Relaxed structures: Pm-3m TiIr3(100) on I-42m Cu2ZnGeSe4(001)

2 cells of TiIr3(100) on 1 of Cu2ZnGeSe4(001), with [01-1] along [100]; the film is strained by +2.4% and +2.4% in the plane and −2.0% along its normal. The learned potential PET-MAD placed the film on the substrate, for up to three pairs of terminations. DFT then relaxed up to 6 Å on each side of the interface, with the rest of the substrate held and the rest of the film rigid, and the same atoms of each slab alone.

The interface (8 Cu, 4 Ge, 18 Ir, 16 Se, 6 Ti and 4 Zn atoms), relaxed in r2SCAN+rVV10:
56
Lattice="5.5615 0 0 0 5.5615 0 0 0 44.8" pbc="T T F"
Cu 2.776 0.016 6.585
Se 4.402 1.509 6.774
Se 1.171 4.062 6.774
Zn 2.779 2.779 8.186
Ge 5.56 5.56 8.246
Se 1.375 1.36 9.683
Se 4.185 4.201 9.683
Cu 2.781 0 11.025
Cu 0 2.781 11.025
Se 4.144 1.417 12.37
Se 1.417 4.144 12.37
Zn 0 0 13.809
Ge 2.781 2.781 13.809
Se 1.417 1.417 15.248
Se 4.144 4.144 15.248
Cu 2.781 0 16.593
Cu 0 2.781 16.593
Se 4.198 1.363 17.938
Se 1.363 4.198 17.938
Ge 0 0 19.377
Zn 2.781 2.781 19.377
Se 1.363 1.363 20.817
Se 4.198 4.198 20.817
Cu 2.812 0.057 22.159
Cu 0.057 2.812 22.16
Se 4.203 1.435 23.519
Se 1.434 4.204 23.52
Zn 4.908 4.91 24.709
Ge 3.06 3.061 24.926
Cu 3.867 3.861 27.008
Se 3.799 0.985 27.24
Se 0.987 3.796 27.24
Ir 2.448 2.447 28.887
Ir 5.158 5.157 28.914
Ti 5.193 2.394 29.036
Ti 2.396 5.191 29.035
Ir 1.021 1.019 30.741
Ir 3.795 1.018 30.76
Ir 1.02 3.793 30.76
Ir 3.799 3.798 30.775
Ir 2.409 2.408 32.678
Ti 5.192 2.408 32.711
Ti 2.409 5.191 32.712
Ir 5.194 5.193 32.676
Ir 1.021 1.018 34.532
Ir 3.8 1.018 34.532
Ir 1.019 3.799 34.532
Ir 3.801 3.799 34.532
Ti 5.194 2.413 36.447
Ti 2.413 5.193 36.447
Ir 2.409 2.407 36.452
Ir 5.19 5.188 36.452
Ir 1.023 1.014 38.194
Ir 3.805 1.022 38.193
Ir 1.024 3.802 38.193
Ir 3.804 3.794 38.194

The strained slab of Pm-3m TiIr3(100) alone (18 Ir and 6 Ti atoms), relaxed in r2SCAN+rVV10:
24
Lattice="5.5615 0 0 0 5.5615 0 0 0 22.4" pbc="T T F"
Ir 2.415 2.415 6.596
Ir 5.196 5.196 6.596
Ti 5.194 2.42 6.7
Ti 2.413 5.201 6.7
Ir 1.024 1.026 8.402
Ir 3.805 1.026 8.402
Ir 1.024 3.807 8.402
Ir 3.805 3.807 8.402
Ir 2.415 2.417 10.327
Ti 5.195 2.418 10.349
Ti 2.414 5.199 10.349
Ir 5.195 5.198 10.327
Ir 1.025 1.026 12.181
Ir 3.804 1.026 12.181
Ir 1.023 3.807 12.181
Ir 3.806 3.807 12.181
Ir 2.414 2.415 14.101
Ti 5.198 2.421 14.096
Ti 2.418 5.202 14.096
Ir 5.194 5.196 14.101
Ir 1.027 1.022 15.842
Ir 3.809 1.03 15.842
Ir 1.028 3.811 15.842
Ir 3.808 3.803 15.842

The interface (8 Cu, 4 Ge, 18 Ir, 16 Se, 6 Ti and 4 Zn atoms), relaxed in r2SCAN+rVV10:
56
Lattice="5.5615 0 0 0 5.5615 0 0 0 44.8" pbc="T T F"
Cu 2.776 0.016 6.733
Se 4.402 1.509 6.922
Se 1.171 4.062 6.922
Zn 2.779 2.779 8.334
Ge 5.56 5.56 8.394
Se 1.375 1.36 9.831
Se 4.185 4.201 9.832
Cu 2.781 0 11.173
Cu 0 2.781 11.173
Se 4.144 1.417 12.518
Se 1.417 4.144 12.518
Zn 0 0 13.957
Ge 2.781 2.781 13.957
Se 1.417 1.417 15.397
Se 4.144 4.144 15.397
Cu 2.781 0 16.741
Cu 0 2.781 16.741
Se 4.198 1.363 18.086
Se 1.363 4.198 18.086
Ge 0 0 19.525
Zn 2.781 2.781 19.525
Se 1.363 1.363 20.965
Se 4.198 4.198 20.965
Cu 2.817 0.03 22.26
Cu 0.018 2.798 22.349
Se 1.451 4.21 23.628
Se 4.117 1.398 23.677
Ge 2.428 2.503 25.098
Zn 5.357 5.365 25.066
Cu 0.635 1.997 26.544
Se 4.379 3.522 26.509
Se 1.721 5.392 27.199
Ir 0.397 3.852 28.735
Ir 3.193 3.878 28.724
Ir 3.166 1.095 28.797
Ir 0.344 1.081 28.852
Ti 1.775 2.465 30.54
Ir 4.532 2.489 30.586
Ir 1.777 5.207 30.573
Ti 4.526 5.209 30.561
Ir 0.371 1.074 32.474
Ir 3.154 1.068 32.479
Ir 0.379 3.856 32.488
Ir 3.154 3.853 32.492
Ti 1.759 2.468 34.285
Ti 4.54 5.248 34.285
Ir 4.544 2.464 34.353
Ir 1.764 5.245 34.353
Ir 0.374 1.072 36.249
Ir 3.156 1.073 36.25
Ir 0.376 3.853 36.25
Ir 3.155 3.853 36.249
Ti 1.764 2.47 37.988
Ti 4.544 5.251 37.988
Ir 4.549 2.46 38.09
Ir 1.768 5.241 38.09

The strained slab of Pm-3m TiIr3(100) alone (18 Ir and 6 Ti atoms), relaxed in r2SCAN+rVV10:
24
Lattice="5.5615 0 0 0 5.5615 0 0 0 22.4" pbc="T T F"
Ir 0.325 1.036 6.547
Ir 3.105 1.038 6.547
Ir 0.325 3.819 6.547
Ir 3.106 3.817 6.547
Ti 1.714 2.429 8.301
Ir 4.496 2.428 8.32
Ir 1.715 5.208 8.32
Ti 4.495 5.21 8.301
Ir 0.325 1.037 10.228
Ir 3.105 1.038 10.228
Ir 0.324 3.818 10.228
Ir 3.105 3.818 10.228
Ti 1.711 2.431 12.038
Ti 4.492 5.212 12.038
Ir 4.496 2.427 12.105
Ir 1.716 5.208 12.105
Ir 0.326 1.035 14.001
Ir 3.108 1.036 14.002
Ir 0.328 3.817 14.002
Ir 3.107 3.816 14.001
Ti 1.716 2.433 15.74
Ti 4.496 5.214 15.74
Ir 4.501 2.423 15.842
Ir 1.72 5.204 15.842
